Relaxed structures from a DFT study of the Os2Al3-type Ru2Al3(110) / 8 O atoms per nm² / Os2Al3-type Ru2Al3(110) junction

They can include metastable forms and reference structures, such as a clean host or a free molecule. Learned potentials proposed many of the starting structures, and made any amorphous part.

The stack (Al63O5Ru42), relaxed in r2SCAN under constraints:
110
Lattice="7.4671 0 0 2.5361 8.3256 0 0 0 35" pbc="T T F"
Ru 6.021 0.44 6.5
Al 3.284 1.274 6.5
Al 0.634 2.081 6.5
Al 5.451 2.888 6.5
Ru 2.714 3.722 6.5
Ru 7.289 4.603 6.5
Al 4.552 5.437 6.5
Al 1.902 6.244 6.5
Al 6.719 7.051 6.5
Ru 3.982 7.885 6.5
Al 0 0 8.676
Al 4.817 0.807 8.676
Ru 2.08 1.641 8.676
Ru 6.655 2.522 8.676
Al 3.918 3.356 8.676
Al 1.268 4.163 8.676
Al 6.085 4.97 8.676
Ru 3.348 5.804 8.676
Ru 7.923 6.685 8.676
Al 5.186 7.519 8.676
Ru 6.031 0.437 10.841
Al 3.299 1.269 10.816
Al 0.646 2.094 10.792
Ru 2.726 3.72 10.849
Ru 7.278 4.616 10.837
Al 6.701 7.059 10.849
Ru 3.997 7.875 10.846
Al 5.422 2.902 10.86
Al 4.538 5.441 10.862
Al 9.364 6.239 10.874
Al 8.716 4.199 12.933
Al 4.813 0.852 12.995
Ru 2.091 1.603 12.97
Ru 6.732 2.525 12.966
Al 6.066 4.964 13.022
Al 9.992 8.307 13.044
Al 3.837 3.4 13.146
Ru 3.313 5.814 13.083
Ru 7.846 6.715 13.087
Al 5.234 7.471 13.097
Al 0.7 1.916 14.973
Al 3.407 1.442 15.131
Al 5.735 3.012 15.071
O 3.938 3.328 15.053
Al 9.264 6.395 15.079
Ru 5.973 0.585 15.336
Ru 3.994 7.738 15.273
Al 6.635 7.059 15.418
Al 4.166 5.088 15.757
O 5.913 4.446 16.149
O 0.984 3.145 16.328
O 8.063 5.957 16.532
Al 7.399 4.376 17.248
O 3.208 4.577 17.2
Ru 3.376 0.448 17.379
Ru 0.429 1.24 17.499
Al 2.493 2.909 17.453
Al 8.536 7.519 17.533
Al 5.431 1.792 17.582
Al 3.903 7.241 17.586
Al 3.253 4.917 19.059
Ru 5.435 6.502 19.417
Al 1.984 0.773 19.537
Ru 5.958 4.107 19.53
Ru 4.074 2.389 19.553
Ru 1.207 3.266 19.59
Ru 2.547 7.362 19.589
Al 8.113 5.708 19.743
Ru 7.273 8.224 19.682
Al 6.84 1.519 19.784
Al 3.979 6.949 21.609
Al 2.626 2.831 21.662
Al 4.752 4.43 21.684
Al 3.515 0.297 21.81
Ru 0.853 1.074 21.805
Ru 5.417 1.96 21.787
Al 7.469 3.635 21.838
Ru 2.132 5.256 21.757
Ru 6.669 6.157 21.766
Al 8.775 7.76 21.853
Al 4.191 2.346 23.933
Ru 1.485 3.169 23.937
Ru 6.022 4.062 23.922
Al 3.32 4.884 23.934
Al 8.141 5.689 23.934
Al 5.462 6.508 23.93
Ru 2.778 7.326 23.932
Al 2.045 0.727 23.975
Al 6.863 1.535 23.966
Ru 7.316 8.217 23.951
Al 3.573 0.259 26.109
Ru 0.836 1.093 26.109
Ru 5.411 1.974 26.109
Al 2.674 2.808 26.109
Al 7.491 3.615 26.109
Al 4.841 4.422 26.109
Ru 2.104 5.256 26.109
Ru 6.679 6.137 26.109
Al 3.942 6.971 26.109
Al 8.759 7.778 26.109
Al 2.04 0.726 28.285
Al 6.857 1.533 28.285
Al 4.207 2.341 28.285
Ru 1.47 3.174 28.285
Ru 6.045 4.055 28.285
Al 3.308 4.889 28.285
Al 8.125 5.696 28.285
Al 5.475 6.503 28.285
Ru 2.738 7.337 28.285
Ru 7.313 8.218 28.285

The stack (Al63O5Ru42), relaxed in r2SCAN under constraints:
110
Lattice="7.4671 0 0 2.5361 8.3256 0 0 0 35" pbc="T T F"
Ru 6.021 0.44 6.5
Al 3.284 1.274 6.5
Al 0.634 2.081 6.5
Al 5.451 2.888 6.5
Ru 2.714 3.722 6.5
Ru 7.289 4.603 6.5
Al 4.552 5.437 6.5
Al 1.902 6.244 6.5
Al 6.719 7.051 6.5
Ru 3.982 7.885 6.5
Al 0 0 8.676
Al 4.817 0.807 8.676
Ru 2.08 1.641 8.676
Ru 6.655 2.522 8.676
Al 3.918 3.356 8.676
Al 1.268 4.163 8.676
Al 6.085 4.97 8.676
Ru 3.348 5.804 8.676
Ru 7.923 6.685 8.676
Al 5.186 7.519 8.676
Al 3.315 1.265 10.822
Al 0.649 2.096 10.812
Ru 7.278 4.614 10.841
Al 6.711 7.058 10.825
Ru 3.977 7.878 10.824
Ru 6.017 0.45 10.856
Al 5.421 2.904 10.873
Ru 2.739 3.717 10.852
Al 4.542 5.439 10.858
Al 1.9 6.235 10.851
Al 8.732 4.179 12.924
Ru 2.129 1.615 12.966
Ru 6.725 2.533 13.002
Al 6.083 4.972 13.035
Ru 7.869 6.73 13.043
Al 5.16 7.481 12.986
Al 2.535 8.313 13.019
Al 4.773 0.883 13.073
Ru 3.312 5.785 13.091
Al 3.874 3.373 13.213
Al 0.71 1.89 14.929
Al 9.241 6.344 15.033
Al 6.58 7.385 15.079
Al 5.827 3.043 15.179
O 4.036 3.296 15.165
Ru 6.115 0.544 15.343
Ru 3.992 7.778 15.261
Al 3.211 1.659 15.523
Al 4.211 5.162 15.489
O 5.957 4.686 15.934
O 1.714 2.709 16.21
O 8.519 5.505 16.653
O 3.548 4.902 17.21
Al 6.746 5.543 17.297
Ru 6.343 8.239 17.347
Al 1.934 4.043 17.364
Ru 0.833 1.127 17.539
Al 8.95 7.452 17.484
Al 5.739 1.654 17.633
Al 4.146 6.926 17.552
Al 3.81 4.775 19.152
Ru 5.811 6.329 19.441
Al 2.367 0.418 19.477
Ru 6.43 3.779 19.495
Ru 4.342 2.177 19.609
Ru 1.951 2.978 19.591
Ru 2.867 7.21 19.627
Ru 7.711 8.057 19.674
Al 7.3 1.387 19.798
Al 8.521 5.401 19.763
Al 5.222 4.255 21.628
Al 4.375 6.755 21.63
Ru 5.804 1.772 21.747
Al 3.923 0.071 21.785
Ru 1.289 0.885 21.809
Al 3.107 2.63 21.829
Al 7.918 3.415 21.767
Ru 2.564 5.055 21.762
Ru 7.115 5.949 21.764
Al 9.186 7.577 21.887
Ru 6.469 3.853 23.905
Al 3.768 4.675 23.926
Al 8.58 5.49 23.938
Al 5.9 6.299 23.929
Ru 3.215 7.123 23.933
Ru 7.743 8.016 23.948
Al 2.49 0.526 23.975
Al 7.302 1.325 23.958
Al 4.659 2.136 23.967
Ru 1.906 2.974 23.955
Al 4.017 0.056 26.109
Ru 1.279 0.89 26.109
Ru 5.854 1.771 26.109
Al 3.117 2.605 26.109
Al 7.934 3.412 26.109
Al 5.285 4.219 26.109
Ru 2.548 5.053 26.109
Ru 7.122 5.934 26.109
Al 4.385 6.767 26.109
Al 9.203 7.574 26.109
Al 2.483 0.523 28.285
Al 7.3 1.33 28.285
Al 4.651 2.137 28.285
Ru 1.914 2.971 28.285
Ru 6.488 3.852 28.285
Al 3.751 4.686 28.285
Al 8.568 5.493 28.285
Al 5.919 6.3 28.285
Ru 3.182 7.134 28.285
Ru 7.756 8.015 28.285

The stack (Al63O5Ru42), relaxed in r2SCAN under constraints:
110
Lattice="7.4671 0 0 2.5361 8.3256 0 0 0 35" pbc="T T F"
Ru 6.021 0.44 6.5
Al 3.284 1.274 6.5
Al 0.634 2.081 6.5
Al 5.451 2.888 6.5
Ru 2.714 3.722 6.5
Ru 7.289 4.603 6.5
Al 4.552 5.437 6.5
Al 1.902 6.244 6.5
Al 6.719 7.051 6.5
Ru 3.982 7.885 6.5
Al 0 0 8.676
Al 4.817 0.807 8.676
Ru 2.08 1.641 8.676
Ru 6.655 2.522 8.676
Al 3.918 3.356 8.676
Al 1.268 4.163 8.676
Al 6.085 4.97 8.676
Ru 3.348 5.804 8.676
Ru 7.923 6.685 8.676
Al 5.186 7.519 8.676
Al 3.307 1.266 10.826
Al 0.648 2.085 10.834
Al 5.457 2.891 10.81
Ru 2.709 3.724 10.823
Ru 7.276 4.617 10.845
Al 4.543 5.439 10.85
Ru 6.017 0.431 10.854
Al 9.351 6.242 10.869
Al 6.698 7.054 10.864
Ru 3.995 7.874 10.863
Al 3.94 3.354 12.941
Al 8.736 4.171 12.944
Ru 2.15 1.633 13.004
Ru 6.668 2.55 12.994
Al 6.047 4.975 13.039
Al 9.98 8.315 13.029
Al 4.803 0.834 13.054
Ru 3.317 5.79 13.075
Ru 7.827 6.695 13.123
Al 5.252 7.484 13.118
Al 0.742 1.898 14.941
Al 9.234 6.457 15.136
Al 3.448 1.495 15.235
Ru 3.982 7.929 15.191
Al 6.196 3.257 15.278
Al 3.915 4.878 15.3
Ru 5.962 0.639 15.371
Al 6.506 6.647 15.572
O 5.659 4.902 15.752
O 3.354 3.303 15.974
O 7.844 3.269 16.13
O 3.192 6.115 16.348
O 8.055 5.904 16.617
Ru 3.485 0.199 17.42
Ru 0.515 1.251 17.497
Al 5.475 1.743 17.572
Al 2.779 2.696 17.581
Al 7.837 4.326 17.573
Al 3.922 7.167 17.626
Al 8.5 7.498 17.585
Ru 5.529 6.535 19.424
Al 2.097 0.775 19.557
Ru 4.237 2.404 19.551
Ru 1.426 3.324 19.562
Ru 6.071 4.176 19.576
Al 3.383 4.96 19.559
Ru 2.629 7.429 19.66
Al 6.964 1.621 19.8
Ru 7.39 8.245 19.757
Al 8.217 5.761 19.879
Al 2.783 2.868 21.716
Al 4.105 6.987 21.657
Ru 0.984 1.133 21.832
Al 4.917 4.458 21.824
Ru 2.236 5.298 21.846
Ru 6.764 6.197 21.837
Al 3.631 0.343 21.872
Ru 5.543 1.996 21.856
Al 7.598 3.661 21.858
Al 8.891 7.813 21.933
Al 2.16 0.776 24.032
Al 6.983 1.575 24.019
Al 4.314 2.389 23.998
Ru 1.605 3.214 23.992
Ru 6.158 4.102 24.002
Al 3.433 4.925 24.02
Al 8.243 5.738 24.015
Al 5.571 6.553 23.999
Ru 2.898 7.368 23.99
Ru 7.429 8.261 24.019
Al 3.691 0.303 26.175
Ru 0.954 1.136 26.175
Ru 5.529 2.017 26.175
Al 2.792 2.851 26.175
Al 7.609 3.658 26.175
Al 4.96 4.465 26.175
Ru 2.222 5.299 26.175
Ru 6.797 6.18 26.175
Al 4.06 7.014 26.175
Al 8.877 7.821 26.175
Al 2.158 0.77 28.351
Al 6.975 1.577 28.351
Al 4.326 2.384 28.351
Ru 1.588 3.218 28.351
Ru 6.163 4.099 28.351
Al 3.426 4.933 28.351
Al 8.243 5.74 28.351
Al 5.594 6.547 28.351
Ru 2.856 7.381 28.351
Ru 7.431 8.262 28.351

The stack (Al63O5Ru42), relaxed in r2SCAN under constraints:
110
Lattice="7.4671 0 0 2.5361 8.3256 0 0 0 35" pbc="T T F"
Ru 6.021 0.44 6.5
Al 3.284 1.274 6.5
Al 0.634 2.081 6.5
Al 5.451 2.888 6.5
Ru 2.714 3.722 6.5
Ru 7.289 4.603 6.5
Al 4.552 5.437 6.5
Al 1.902 6.244 6.5
Al 6.719 7.051 6.5
Ru 3.982 7.885 6.5
Al 0 0 8.676
Al 4.817 0.807 8.676
Ru 2.08 1.641 8.676
Ru 6.655 2.522 8.676
Al 3.918 3.356 8.676
Al 1.268 4.163 8.676
Al 6.085 4.97 8.676
Ru 3.348 5.804 8.676
Ru 7.923 6.685 8.676
Al 5.186 7.519 8.676
Al 3.293 1.267 10.829
Al 0.641 2.087 10.819
Al 5.45 2.892 10.816
Ru 2.711 3.726 10.828
Ru 6.02 0.435 10.853
Ru 7.275 4.616 10.853
Al 4.554 5.437 10.854
Al 9.362 6.241 10.865
Al 6.707 7.054 10.856
Ru 3.992 7.871 10.857
Al 8.737 4.183 12.948
Al 4.81 0.834 13.026
Ru 2.094 1.631 13.002
Ru 6.667 2.54 13.003
Al 3.89 3.356 12.955
Al 9.984 8.304 13.028
Al 6.073 4.966 13.059
Ru 3.358 5.786 13.094
Ru 7.858 6.7 13.108
Al 5.244 7.485 13.087
Al 0.66 1.997 14.977
Al 9.282 6.333 15.131
Al 3.365 1.365 15.152
Al 5.605 2.936 15.151
Ru 3.967 7.908 15.194
Ru 5.986 0.557 15.345
Al 4.192 5.024 15.328
Al 6.661 6.986 15.437
O 3.743 3.247 15.776
O 5.885 4.54 15.986
O 1.004 3.184 16.357
O 3.189 5.979 16.405
O 8.005 5.942 16.537
Al 7.328 4.369 17.23
Ru 3.363 0.255 17.381
Al 2.593 2.79 17.351
Ru 0.434 1.173 17.5
Al 5.421 1.702 17.572
Al 3.838 7.129 17.636
Al 8.448 7.476 17.576
Ru 4.049 2.384 19.428
Ru 5.415 6.479 19.411
Al 1.976 0.745 19.536
Ru 1.246 3.256 19.535
Ru 5.933 4.107 19.496
Al 3.228 4.905 19.499
Ru 2.497 7.37 19.633
Ru 7.245 8.22 19.713
Al 6.827 1.548 19.785
Al 8.072 5.686 19.763
Al 2.637 2.837 21.637
Al 3.959 6.942 21.626
Al 3.482 0.301 21.833
Ru 0.841 1.083 21.802
Ru 5.369 1.97 21.774
Al 7.457 3.619 21.806
Al 4.78 4.427 21.753
Ru 2.085 5.265 21.793
Ru 6.645 6.161 21.788
Al 8.747 7.781 21.88
Al 4.165 2.353 23.938
Ru 1.464 3.173 23.935
Ru 6.012 4.062 23.943
Al 5.434 6.511 23.944
Ru 2.751 7.331 23.942
Al 2.016 0.734 23.989
Al 6.833 1.542 23.96
Al 3.291 4.888 23.958
Al 8.104 5.695 23.965
Ru 7.288 8.225 23.967
Al 3.549 0.264 26.121
Ru 0.811 1.098 26.121
Ru 5.386 1.979 26.121
Al 2.649 2.813 26.121
Al 7.466 3.62 26.121
Al 4.817 4.427 26.121
Ru 2.079 5.261 26.121
Ru 6.654 6.142 26.121
Al 3.917 6.976 26.121
Al 8.734 7.783 26.121
Al 2.015 0.731 28.297
Al 6.832 1.538 28.297
Al 4.183 2.346 28.297
Ru 1.445 3.179 28.297
Ru 6.02 4.06 28.297
Al 3.283 4.894 28.297
Al 8.1 5.701 28.297
Al 5.451 6.508 28.297
Ru 2.713 7.342 28.297
Ru 7.288 8.223 28.297

The stack (Al63O5Ru42), relaxed in r2SCAN under constraints:
110
Lattice="7.4671 0 0 2.5361 8.3256 0 0 0 35" pbc="T T F"
Ru 6.021 0.44 6.5
Al 3.284 1.274 6.5
Al 0.634 2.081 6.5
Al 5.451 2.888 6.5
Ru 2.714 3.722 6.5
Ru 7.289 4.603 6.5
Al 4.552 5.437 6.5
Al 1.902 6.244 6.5
Al 6.719 7.051 6.5
Ru 3.982 7.885 6.5
Al 0 0 8.676
Al 4.817 0.807 8.676
Ru 2.08 1.641 8.676
Ru 6.655 2.522 8.676
Al 3.918 3.356 8.676
Al 1.268 4.163 8.676
Al 6.085 4.97 8.676
Ru 3.348 5.804 8.676
Ru 7.923 6.685 8.676
Al 5.186 7.519 8.676
Al 3.307 1.267 10.833
Al 0.65 2.092 10.786
Ru 7.273 4.618 10.829
Al 4.551 5.44 10.849
Al 9.367 6.246 10.842
Al 6.706 7.062 10.834
Ru 3.989 7.877 10.845
Ru 6.004 0.455 10.854
Al 5.423 2.905 10.883
Ru 2.738 3.714 10.867
Al 8.715 4.21 12.905
Ru 2.076 1.568 12.984
Ru 6.78 2.5 12.98
Al 6.082 4.911 13.02
Ru 7.88 6.711 13.038
Al 2.561 8.284 12.997
Al 4.819 0.853 13.086
Ru 3.342 5.764 13.088
Al 5.23 7.45 13.053
Al 3.793 3.333 13.205
Al 0.821 2.103 15.023
Al 9.315 6.439 15.045
Al 5.523 2.834 15.105
Al 6.686 7.308 15.243
Ru 6.224 0.557 15.252
Ru 3.483 1.453 15.274
Al 4.311 5.368 15.323
Ru 4.05 7.862 15.291
O 5.805 4.452 15.861
O 1.077 3.358 16.343
O 7.883 6.104 16.373
O 3.248 4.896 16.725
Al 7.293 4.491 16.784
Al 2.783 3.148 17.121
Al 0.242 0.711 17.342
Ru 2.834 0.25 17.508
Ru 5.002 1.605 17.536
Al 3.599 6.485 17.626
Al 8.175 7.498 17.57
O 6.957 4.418 18.508
Al 5.33 3.858 19.267
Al 6.444 1.322 19.607
Ru 3.406 2.261 19.592
Ru 0.912 2.955 19.597
Ru 9.592 7.158 19.565
Ru 6.898 8.185 19.583
Al 1.569 0.459 19.742
Al 7.619 5.685 19.682
Ru 4.972 6.42 19.689
Al 2.861 4.795 19.768
Al 4.813 1.751 21.742
Al 6.977 3.373 21.702
Ru 4.342 4.184 21.726
Al 8.284 7.555 21.743
Ru 2.987 0.074 21.837
Ru 7.595 0.926 21.797
Ru 8.823 5.1 21.794
Al 6.137 5.934 21.836
Al 3.477 6.718 21.814
Al 2.172 2.603 21.896
Al 1.549 0.502 24.002
Al 6.358 1.302 23.964
Ru 3.654 2.134 23.967
Ru 8.18 3.024 23.96
Al 5.491 3.846 23.955
Al 2.839 4.647 23.958
Al 7.647 5.466 23.99
Ru 4.906 6.295 23.972
Ru 9.469 7.179 23.954
Al 6.752 8.008 23.982
Ru 3.003 0.052 26.139
Ru 7.578 0.932 26.139
Al 4.841 1.766 26.139
Al 2.191 2.573 26.139
Al 7.009 3.381 26.139
Ru 4.271 4.214 26.139
Ru 8.846 5.095 26.139
Al 6.109 5.929 26.139
Al 3.459 6.736 26.139
Al 8.277 7.543 26.139
Al 1.557 0.492 28.315
Al 6.375 1.299 28.315
Ru 3.637 2.133 28.315
Ru 8.212 3.014 28.315
Al 5.475 3.848 28.315
Al 2.825 4.655 28.315
Al 7.643 5.462 28.315
Ru 4.905 6.296 28.315
Ru 9.48 7.177 28.315
Al 6.743 8.011 28.315

The stack (Al57O5Ru38), relaxed in r2SCAN under constraints:
100
Lattice="7.4671 0 0 2.5361 8.3256 0 0 0 35" pbc="T T F"
Ru 6.021 0.44 6.5
Al 3.284 1.274 6.5
Al 0.634 2.081 6.5
Al 5.451 2.888 6.5
Ru 2.714 3.722 6.5
Ru 7.289 4.603 6.5
Al 4.552 5.437 6.5
Al 1.902 6.244 6.5
Al 6.719 7.051 6.5
Ru 3.982 7.885 6.5
Al 0 0 8.676
Al 4.817 0.807 8.676
Ru 2.08 1.641 8.676
Ru 6.655 2.522 8.676
Al 3.918 3.356 8.676
Al 1.268 4.163 8.676
Al 6.085 4.97 8.676
Ru 3.348 5.804 8.676
Ru 7.923 6.685 8.676
Al 5.186 7.519 8.676
Ru 6.022 0.455 10.839
Al 3.307 1.272 10.826
Al 8.101 2.097 10.846
Al 6.71 7.06 10.815
Ru 3.988 7.871 10.819
Al 5.425 2.902 10.877
Ru 2.738 3.722 10.856
Ru 7.262 4.611 10.85
Al 4.554 5.433 10.868
Al 9.365 6.237 10.855
Ru 2.069 1.588 12.942
Al 8.72 4.174 12.907
Ru 7.859 6.733 13.013
Al 5.223 7.468 12.992
Al 2.544 8.304 12.952
Al 4.78 0.856 13.058
Ru 6.65 2.54 13.072
Al 6.079 4.957 13.103
Ru 3.333 5.785 13.111
Al 3.876 3.315 13.186
Al 0.712 2.011 14.949
Al 9.202 6.294 15.024
O 3.869 3.141 15.109
Ru 6.271 0.421 15.215
Al 6.634 7.549 15.196
Ru 4.079 7.91 15.209
Al 4.098 5.003 15.345
Al 5.661 2.838 15.448
Al 3.049 1.828 16.122
O 5.687 4.535 16.079
O 8.096 5.509 16.278
O 1.514 2.812 16.395
O 3.086 5.025 16.819
Ru 0.317 0.729 17.331
Al 1.496 4.344 17.328
Al 6.426 5.518 17.389
Ru 5.232 1.347 17.541
Al 3.579 6.629 17.521
Ru 5.694 7.992 17.455
Ru 8.446 7.304 17.558
Al 0.961 2.546 19.487
Ru 7.847 4.99 19.497
Al 1.778 0.054 19.565
Ru 3.67 1.74 19.554
Al 5.758 3.366 19.575
Al 3.133 4.182 19.599
Ru 4.948 5.925 19.59
Ru 6.549 0.832 19.672
Al 2.203 6.697 19.701
Al 7.004 7.537 19.71
Ru 7.208 2.917 21.742
Al 0.313 0.467 21.814
Al 5.081 1.303 21.789
Al 2.438 2.106 21.762
Ru 4.296 3.808 21.773
Al 1.557 4.639 21.77
Al 6.38 5.429 21.783
Al 3.744 6.243 21.798
Ru 8.444 7.087 21.81
Ru 5.54 7.984 21.788
Al 1.823 0.009 23.95
Ru 6.553 0.843 23.95
Ru 3.661 1.724 23.95
Al 0.923 2.558 23.95
Al 5.741 3.365 23.95
Al 3.091 4.172 23.95
Ru 7.821 5.006 23.95
Ru 4.929 5.887 23.95
Al 2.191 6.721 23.95
Al 7.009 7.528 23.95
Al 0.289 0.477 26.126
Al 5.107 1.284 26.126
Al 2.457 2.091 26.126
Ru 7.187 2.925 26.126
Ru 4.295 3.806 26.126
Al 1.557 4.639 26.126
Al 6.375 5.447 26.126
Al 3.725 6.254 26.126
Ru 8.455 7.088 26.126
Ru 5.563 7.968 26.126

The stack (Al57O5Ru38), relaxed in r2SCAN under constraints:
100
Lattice="7.4671 0 0 2.5361 8.3256 0 0 0 35" pbc="T T F"
Ru 6.021 0.44 6.5
Al 3.284 1.274 6.5
Al 0.634 2.081 6.5
Al 5.451 2.888 6.5
Ru 2.714 3.722 6.5
Ru 7.289 4.603 6.5
Al 4.552 5.437 6.5
Al 1.902 6.244 6.5
Al 6.719 7.051 6.5
Ru 3.982 7.885 6.5
Al 0 0 8.676
Al 4.817 0.807 8.676
Ru 2.08 1.641 8.676
Ru 6.655 2.522 8.676
Al 3.918 3.356 8.676
Al 1.268 4.163 8.676
Al 6.085 4.97 8.676
Ru 3.348 5.804 8.676
Ru 7.923 6.685 8.676
Al 5.186 7.519 8.676
Al 5.444 2.902 10.823
Ru 2.717 3.731 10.824
Al 4.578 5.425 10.833
Al 9.364 6.254 10.812
Al 6.723 7.048 10.844
Ru 6.004 0.459 10.857
Al 3.264 1.272 10.858
Al 0.637 2.079 10.858
Ru 7.275 4.61 10.855
Ru 4.001 7.855 10.87
Al 7.437 0.021 12.918
Al 4.811 0.963 12.985
Al 3.88 3.366 12.983
Al 8.715 4.154 12.96
Ru 3.316 5.817 13.015
Ru 7.993 6.599 13.029
Ru 2.009 1.604 13.071
Ru 6.602 2.571 13.057
Al 6.048 4.997 13.117
Al 5.307 7.511 13.078
O 6.92 8.064 14.213
Al 8.094 2.302 15.063
Ru 2.709 3.948 15.14
Al 5.401 3.151 15.179
Ru 2.118 6.356 15.185
Al 4.024 8.189 15.222
Ru 7.404 4.659 15.287
Ru 4.653 5.578 15.359
Al 4.429 0.294 15.878
O 4.444 2.005 16.197
O 0.514 0.989 16.299
O 5.41 8.071 16.406
O 8.286 7.843 16.722
Al 1.21 3.728 17.385
Al 2.499 8.046 17.434
Ru 5.971 4.618 17.481
Ru 3.091 5.428 17.493
Al 7.872 6.223 17.488
Al 3.987 2.991 17.67
Al 5.104 6.947 17.765
Al 7.948 1.658 19.608
Ru 2.352 3.329 19.614
Ru 3.586 7.555 19.65
Al 5.818 0.054 19.734
Ru 5.269 2.488 19.739
Al 7.146 4.151 19.677
Al 4.466 4.997 19.735
Al 1.788 5.807 19.683
Ru 6.573 6.626 19.709
Al 3.179 0.824 19.779
Ru 4.642 0.377 21.9
Ru 1.724 1.271 21.854
Al 6.498 2.093 21.878
Al 3.834 2.892 21.859
Al 1.185 3.712 21.862
Ru 5.923 4.55 21.884
Ru 3.018 5.427 21.863
Al 7.759 6.255 21.889
Al 5.099 7.078 21.874
Al 2.441 7.876 21.892
Al 5.851 0.015 24.043
Al 3.202 0.822 24.043
Al 0.552 1.629 24.043
Ru 5.282 2.463 24.043
Ru 2.39 3.344 24.043
Al 7.12 4.178 24.043
Al 4.47 4.985 24.043
Al 1.82 5.792 24.043
Ru 6.55 6.626 24.043
Ru 3.658 7.507 24.043
Ru 4.648 0.381 26.219
Ru 1.756 1.262 26.219
Al 6.486 2.096 26.219
Al 3.836 2.903 26.219
Al 1.186 3.71 26.219
Ru 5.916 4.544 26.219
Ru 3.024 5.425 26.219
Al 7.754 6.259 26.219
Al 5.104 7.066 26.219
Al 2.454 7.873 26.219

The stack (Al63O5Ru42), relaxed in r2SCAN under constraints:
110
Lattice="7.4671 0 0 2.5361 8.3256 0 0 0 35" pbc="T T F"
Ru 6.021 0.44 6.5
Al 3.284 1.274 6.5
Al 0.634 2.081 6.5
Al 5.451 2.888 6.5
Ru 2.714 3.722 6.5
Ru 7.289 4.603 6.5
Al 4.552 5.437 6.5
Al 1.902 6.244 6.5
Al 6.719 7.051 6.5
Ru 3.982 7.885 6.5
Al 0 0 8.676
Al 4.817 0.807 8.676
Ru 2.08 1.641 8.676
Ru 6.655 2.522 8.676
Al 3.918 3.356 8.676
Al 1.268 4.163 8.676
Al 6.085 4.97 8.676
Ru 3.348 5.804 8.676
Ru 7.923 6.685 8.676
Al 5.186 7.519 8.676
Al 3.284 1.274 10.842
Al 8.096 2.081 10.836
Al 5.442 2.889 10.841
Ru 7.286 4.601 10.84
Al 4.548 5.436 10.834
Al 9.367 6.244 10.848
Al 6.716 7.051 10.823
Ru 3.985 7.884 10.841
Ru 6.011 0.442 10.852
Ru 2.722 3.717 10.854
Ru 2.07 1.629 13.015
Ru 6.651 2.51 13.01
Al 1.269 4.157 13.019
Al 6.073 4.952 13
Ru 3.364 5.779 13.021
Ru 7.892 6.692 13.003
Al 5.22 7.494 13
Al 2.539 8.307 13.015
Al 4.806 0.801 13.051
Al 3.946 3.328 13.056
Al 9.346 6.286 15.02
Al 8.096 2.11 15.113
Ru 4.037 7.939 15.109
Ru 6.07 0.438 15.239
Ru 2.669 3.677 15.198
Ru 7.256 4.632 15.204
Al 4.607 5.454 15.18
Ru 3.458 1.288 15.266
Al 5.488 2.859 15.304
Al 6.713 7.102 15.285
O 4.33 4.899 16.929
Al 8.729 4.597 17.217
Al 2.108 1.245 17.377
Al 6.118 4.745 17.396
O 3.955 7.869 17.38
Al 9.599 8.097 17.353
Al 4.785 1.21 17.49
Ru 7.047 2.442 17.484
O 2.142 6.223 17.591
Al 4.04 6.235 18.057
O 5.808 6.177 18.461
Al 9.106 6.326 19.42
Ru 6.115 0.447 19.587
Ru 7.687 4.281 19.606
O 3.368 5.605 19.606
Ru 3.3 1.373 19.663
Ru 0.888 1.771 19.65
Al 5.51 2.836 19.704
Al 2.768 3.785 19.734
Al 6.542 7.236 19.7
Al 3.601 5.796 21.53
Al 2.68 8.297 21.606
Ru 8.187 6.617 21.704
Ru 6.954 2.443 21.821
Ru 4.099 3.331 21.827
Al 6.171 4.987 21.836
Al 4.888 0.816 21.853
Al 2.201 1.653 21.917
Al 1.343 4.197 21.876
Ru 5.331 7.553 21.855
Ru 6.34 0.354 23.941
Al 1.983 6.247 23.894
Ru 3.434 1.262 24.023
Al 0.669 2.101 24.014
Al 5.504 2.91 24.005
Al 2.865 3.708 23.999
Ru 7.585 4.554 23.986
Ru 4.669 5.433 23.95
Al 6.765 7.06 23.96
Al 4.085 7.881 23.972
Al 0.047 0.014 26.143
Al 4.865 0.821 26.143
Al 2.215 1.628 26.143
Ru 6.945 2.462 26.143
Ru 4.052 3.343 26.143
Al 1.315 4.176 26.143
Al 6.133 4.984 26.143
Al 3.483 5.791 26.143
Ru 8.213 6.624 26.143
Ru 5.321 7.505 26.143
Ru 6.311 0.38 28.319
Ru 3.418 1.261 28.319
Al 0.681 2.095 28.319
Al 5.499 2.902 28.319
Al 2.849 3.709 28.319
Ru 7.579 4.543 28.319
Ru 4.686 5.424 28.319
Al 1.949 6.258 28.319
Al 6.767 7.065 28.319
Al 4.117 7.872 28.319
